Relaxed point defects in La3Si6N11 (P4bm)

Each is one defect in a periodic cell, named by the atoms that it adds and removes. Nearby atoms may have rearranged, and its site needn't be the most stable one. Unless it was free, the lattice is the bulk crystal's, which may come from another functional.

Si in place of one N atom (La12N43Si25, charge -3), loosely relaxed in r2SCAN:
80
Lattice="0 0 9.6999 10.1969 0 0 0 10.1969 0" pbc="T T T"
Si 3.882 1.214 0.183
La 6.768 1.799 0.16
Si 8.998 3.885 0.214
Si 1.213 6.297 0.215
La 3.307 8.52 0.165
N 0.009 5.088 0.347
Si 6.398 8.897 0.408
N 2.217 0.926 0.82
N 4.171 2.878 0.819
N 9.445 2.367 0.883
N 7.484 4.358 0.885
N 2.73 5.85 0.885
N 6.084 7.254 0.929
N 0.743 7.812 0.887
N 8.043 9.201 0.93
Si 5.119 10.184 1.805
Si 2.092 0.862 2.541
Si 4.234 3.006 2.541
Si 9.414 2.109 2.582
Si 7.236 4.297 2.584
Si 2.987 5.88 2.584
Si 6.001 7.139 2.642
Si 0.802 8.058 2.587
Si 8.155 9.292 2.642
N 5.864 3.324 3.024
N 1.778 9.427 3.028
N 8.487 0.727 3.104
N 4.368 6.808 3.11
N 0.802 1.854 3.172
N 3.24 4.295 3.171
N 6.992 5.852 3.243
N 9.443 8.302 3.245
N 3.465 1.632 3.385
N 8.597 3.475 3.374
N 1.621 6.695 3.376
N 6.803 8.49 3.5
La 6.912 1.807 4.729
La 3.29 8.383 4.738
La 5.103 5.08 4.873
La 0.016 10.192 4.874
Si 3.899 1.201 5.035
La 1.848 3.245 4.957
Si 8.986 3.892 5.043
Si 1.206 6.306 5.045
N 0.012 5.084 5.143
La 8.353 6.943 5.087
Si 6.291 9.004 5.091
N 5.095 0.008 5.154
N 2.374 0.741 5.691
N 9.349 2.35 5.718
N 4.357 2.725 5.69
N 7.464 4.33 5.721
N 2.747 5.941 5.72
N 0.769 7.828 5.723
N 5.808 7.509 5.78
N 7.787 9.483 5.779
Si 2.091 0.827 7.397
Si 9.303 2.125 7.434
Si 4.273 3.009 7.398
Si 7.209 4.291 7.431
Si 2.972 5.992 7.436
Si 0.808 8.087 7.433
Si 5.865 7.277 7.487
Si 8.019 9.43 7.487
N 0.722 1.786 7.864
N 5.879 3.307 7.95
N 3.316 4.379 7.872
N 6.899 5.928 7.894
N 9.368 8.394 7.897
N 1.794 9.417 7.946
N 8.307 0.83 8.025
N 4.268 6.989 8.024
N 3.373 1.726 8.154
N 8.635 3.575 8.213
N 1.524 6.661 8.215
N 6.651 8.643 8.317
La 1.827 3.268 9.607
La 10.181 0.019 9.682
La 5.081 5.114 9.68
La 8.414 6.877 9.682

Si in place of one N atom (La12N43Si25, charge +2, atomic moments summing to 0.5 μB), loosely relaxed in r2SCAN:
80
Lattice="0 0 9.6999 10.1969 0 0 0 10.1969 0" pbc="T T T"
La 6.973 1.871 0.037
La 3.222 8.317 0.041
Si 3.943 1.153 0.149
La 1.854 3.249 0.075
La 8.349 6.95 0.073
Si 9.017 3.915 0.171
Si 1.181 6.276 0.173
Si 6.254 9.038 0.152
N -0.001 5.097 0.309
N 2.435 0.691 0.846
N 9.453 2.379 0.841
N 4.406 2.66 0.846
N 7.48 4.346 0.839
N 2.717 5.841 0.844
N 5.79 7.533 0.848
N 0.751 7.813 0.842
N 7.759 9.507 0.848
Si 2.111 0.774 2.546
Si 4.321 2.985 2.546
Si 7.253 4.33 2.549
Si 5.878 7.212 2.55
Si 8.079 9.415 2.55
Si 9.435 2.152 2.552
Si 2.944 5.857 2.554
Si 0.766 8.04 2.552
Si 5.06 0.033 2.899
N 6.958 5.955 3.05
N 9.336 8.336 3.049
N 8.461 0.805 3.086
N 0.867 1.859 3.056
N 5.905 3.358 3.084
N 3.234 4.227 3.055
N 4.292 6.831 3.087
N 1.74 9.387 3.086
N 3.594 1.502 3.323
N 6.631 8.661 3.336
N 8.632 3.531 3.353
N 1.564 6.66 3.354
N 5.099 0 4.806
La 6.991 1.886 4.832
La 5.095 5.093 4.821
La 3.207 8.3 4.838
La 10.194 10.188 4.821
La 1.815 3.288 4.941
La 8.383 6.919 4.917
Si 9.012 3.914 5.032
Si 1.184 6.282 5.033
Si 6.324 8.969 5.05
Si 3.875 1.221 5.063
N 0.001 5.096 5.161
N 2.395 0.721 5.708
N 9.463 2.384 5.695
N 4.375 2.7 5.71
N 7.483 4.361 5.694
N 2.712 5.83 5.697
N 5.82 7.494 5.708
N 0.736 7.809 5.697
N 7.798 9.475 5.71
Si 2.135 0.776 7.419
Si 9.417 2.145 7.411
Si 4.319 2.961 7.42
Si 7.246 4.317 7.41
Si 2.95 5.875 7.413
Si 5.877 7.232 7.418
Si 0.778 8.047 7.413
Si 8.061 9.416 7.419
N 8.407 0.821 7.932
N 0.842 1.826 7.928
N 5.921 3.307 7.931
N 3.268 4.252 7.929
N 6.925 5.938 7.93
N 4.275 6.886 7.93
N 9.354 8.367 7.93
N 1.79 9.371 7.93
N 3.58 1.515 8.18
N 8.635 3.534 8.199
N 1.562 6.658 8.201
N 6.616 8.676 8.182
La 5.094 5.096 9.651
La 10.193 10.189 9.652

Si in place of one N atom (La12N43Si25, charge +4, atomic moments summing to 0.5 μB), loosely relaxed in r2SCAN:
80
Lattice="0 0 9.6999 10.1969 0 0 0 10.1969 0" pbc="T T T"
La 1.783 3.309 0.104
La 8.348 6.904 0.059
Si 8.983 3.912 0.186
Si 1.147 6.274 0.194
N 10.177 5.082 0.34
Si 6.28 8.967 0.273
Si 3.813 1.194 0.371
N 9.425 2.372 0.83
N 5.85 7.42 0.841
N 0.699 7.81 0.829
N 7.816 9.456 0.844
N 4.276 2.759 0.879
N 7.454 4.363 0.854
N 2.688 5.837 0.864
N 5.01 10.143 0.97
Si 2.136 0.834 2.49
Si 9.443 2.171 2.542
Si 5.876 7.178 2.545
Si 0.752 8.052 2.533
Si 8.129 9.424 2.542
Si 4.297 3.063 2.574
Si 7.251 4.368 2.574
Si 2.929 5.87 2.583
Si 5.283 0.173 2.83
N 1.821 9.409 2.908
N 0.913 1.914 3.012
N 8.495 0.811 3.086
N 5.888 3.401 3.094
N 6.973 5.992 3.137
N 4.275 6.88 3.081
N 9.347 8.356 3.125
N 3.711 1.423 3.216
N 3.214 4.258 3.164
N 6.494 8.817 3.202
N 8.626 3.533 3.352
N 1.563 6.705 3.365
N 5.035 10.149 4.669
La 0 0.006 4.813
La 6.996 1.906 4.845
La 5.09 5.105 4.854
La 3.187 8.267 4.902
Si 3.858 1.177 5.039
Si 9.007 3.913 5.02
Si 1.156 6.296 5.019
Si 6.278 8.984 5.019
La 1.801 3.331 5.134
La 8.383 6.897 5.105
N 10.176 5.11 5.174
N 2.406 0.666 5.736
N 9.482 2.394 5.702
N 7.478 4.345 5.698
N 2.672 5.823 5.703
N 5.764 7.537 5.712
N 0.725 7.822 5.711
N 7.728 9.506 5.707
N 4.372 2.614 5.753
Si 9.416 2.156 7.421
Si 7.228 4.33 7.409
Si 2.9 5.838 7.414
Si 5.825 7.27 7.433
Si 0.729 8.037 7.43
Si 7.981 9.446 7.429
Si 2.135 0.739 7.464
Si 4.301 2.902 7.471
N 8.38 0.841 7.936
N 0.847 1.813 7.943
N 5.901 3.313 7.948
N 3.209 4.196 7.898
N 6.902 5.973 7.878
N 4.226 6.862 7.925
N 9.281 8.37 7.893
N 1.747 9.352 7.997
N 8.616 3.547 8.206
N 1.517 6.634 8.21
N 6.491 8.764 8.242
N 3.588 1.41 8.327
La 10.109 10.179 9.646
La 6.945 1.883 9.698
La 5.077 5.088 9.651
La 3.217 8.246 9.681

Si in place of one N atom (La12N43Si25, charge -2, atomic moments summing to 0.5 μB), loosely relaxed in r2SCAN:
80
Lattice="0 0 9.6999 10.1969 0 0 0 10.1969 0" pbc="T T T"
La 6.913 1.819 0.125
La 3.348 8.452 0.1
Si 9.004 3.911 0.236
Si 1.213 6.318 0.233
Si 3.782 1.247 0.3
Si 6.337 8.885 0.298
N 0.008 5.11 0.376
N 2.15 0.976 0.891
N 9.431 2.378 0.894
N 4.117 2.899 0.862
N 7.472 4.338 0.894
N 2.726 5.85 0.892
N 6.068 7.254 0.892
N 0.743 7.83 0.893
N 7.99 9.22 0.863
Si 5.129 0.034 1.627
Si 2.047 0.888 2.603
Si 9.392 2.119 2.598
Si 4.21 3.03 2.58
Si 7.212 4.299 2.598
Si 2.98 5.902 2.593
Si 5.981 7.15 2.604
Si 0.8 8.085 2.593
Si 8.123 9.314 2.581
N 8.418 0.754 3.061
N 5.846 3.326 3.062
N 4.342 6.875 3.082
N 1.773 9.446 3.082
N 0.762 1.867 3.228
N 3.236 4.325 3.205
N 6.962 5.865 3.229
N 9.419 8.342 3.206
N 3.434 1.659 3.416
N 8.576 3.483 3.382
N 1.613 6.717 3.377
N 6.752 8.538 3.416
La 6.92 1.826 4.792
La 3.272 8.375 4.805
La 10.193 0.006 4.878
La 5.096 5.097 4.878
Si 3.904 1.197 5.039
La 1.848 3.25 5.019
Si 8.991 3.898 5.041
Si 1.199 6.302 5.035
La 8.345 6.952 5.021
Si 6.291 9.007 5.039
N 5.097 0.002 5.092
N 10.192 5.1 5.13
N 2.401 0.729 5.734
N 9.399 2.373 5.729
N 4.383 2.694 5.741
N 7.465 4.306 5.728
N 2.723 5.891 5.721
N 5.823 7.504 5.734
N 0.788 7.827 5.721
N 7.788 9.487 5.741
Si 2.146 0.788 7.438
Si 9.375 2.136 7.436
Si 4.315 2.95 7.448
Si 7.229 4.281 7.436
Si 2.964 5.922 7.43
Si 5.881 7.249 7.439
Si 0.819 8.067 7.43
Si 8.044 9.419 7.448
N 0.807 1.813 7.885
N 3.289 4.292 7.88
N 6.908 5.911 7.885
N 9.386 8.392 7.88
N 8.364 0.826 7.986
N 5.919 3.271 7.985
N 4.281 6.922 7.962
N 1.819 9.385 7.961
N 3.532 1.564 8.242
N 8.661 3.568 8.23
N 1.533 6.637 8.22
N 6.659 8.634 8.241
La 1.794 3.306 9.673
La 5.089 5.104 9.694
La 8.399 6.896 9.674
La -0.001 10.191 9.693

Si in place of one La atom (La11N44Si25, charge +1), loosely relaxed in r2SCAN:
80
Lattice="0 0 9.6999 10.1969 0 0 0 10.1969 0" pbc="T T T"
La 5.069 5.077 0.1
La 3.211 8.306 0.106
La 10.173 10.166 0.101
Si 4.121 1.349 0.175
La 1.781 3.21 0.181
Si 8.9 3.802 0.222
N 10.124 5.025 0.197
Si 1.129 6.227 0.208
La 8.304 6.88 0.181
Si 6.45 9.218 0.175
N 2.763 0.554 0.913
N 9.523 2.364 0.87
N 4.182 2.876 0.927
N 7.462 4.425 0.869
N 2.652 5.796 0.918
N 0.698 7.749 0.918
N 5.654 7.861 0.914
N 7.976 9.281 0.928
Si 2.275 0.732 2.575
Si 9.447 2.125 2.553
Si 4.282 3.01 2.628
Si 7.224 4.349 2.552
Si 2.922 5.895 2.624
Si 5.832 7.372 2.575
Si 0.798 8.02 2.625
Si 8.109 9.379 2.629
N 0.919 1.796 2.982
N 6.897 6.017 2.984
N 8.486 0.789 3.119
N 5.888 3.388 3.116
N 4.249 6.932 3.108
N 1.836 9.346 3.107
N 3.263 4.305 3.182
N 9.404 8.36 3.181
N 3.602 1.563 3.422
N 8.626 3.527 3.367
N 1.538 6.635 3.432
N 6.662 8.7 3.424
La 6.927 1.829 4.712
La 5.079 5.134 4.831
La 0.038 10.17 4.832
La 1.838 3.245 4.864
La 8.343 6.935 4.864
La 3.238 8.339 4.972
Si 3.92 1.196 5.114
Si 8.983 3.883 5.064
Si 1.168 6.265 5.115
Si 6.295 9.018 5.115
N 10.169 5.069 5.236
N 5.103 0.005 5.279
N 9.402 2.337 5.728
N 4.313 2.761 5.74
N 7.437 4.302 5.727
N 7.86 9.411 5.74
N 2.375 0.767 5.761
N 2.709 5.839 5.769
N 5.866 7.473 5.761
N 0.742 7.805 5.77
Si 9.369 2.089 7.42
Si 4.224 2.941 7.432
Si 7.188 4.269 7.419
Si 8.04 9.322 7.432
Si 2.114 0.76 7.473
Si 2.964 5.897 7.473
Si 5.859 7.211 7.472
Si 0.799 8.062 7.474
N 8.13 0.838 7.961
N 0.722 1.695 7.99
N 5.937 3.03 7.962
N 3.366 4.304 8.013
N 6.795 5.82 7.99
N 4.255 6.937 7.987
N 9.403 8.464 8.013
N 1.84 9.352 7.988
N 3.496 1.576 8.246
N 6.676 8.593 8.246
N 8.433 3.334 8.272
N 1.56 6.658 8.262
Si 6.855 1.755 8.686
N 5.798 0.698 9.641
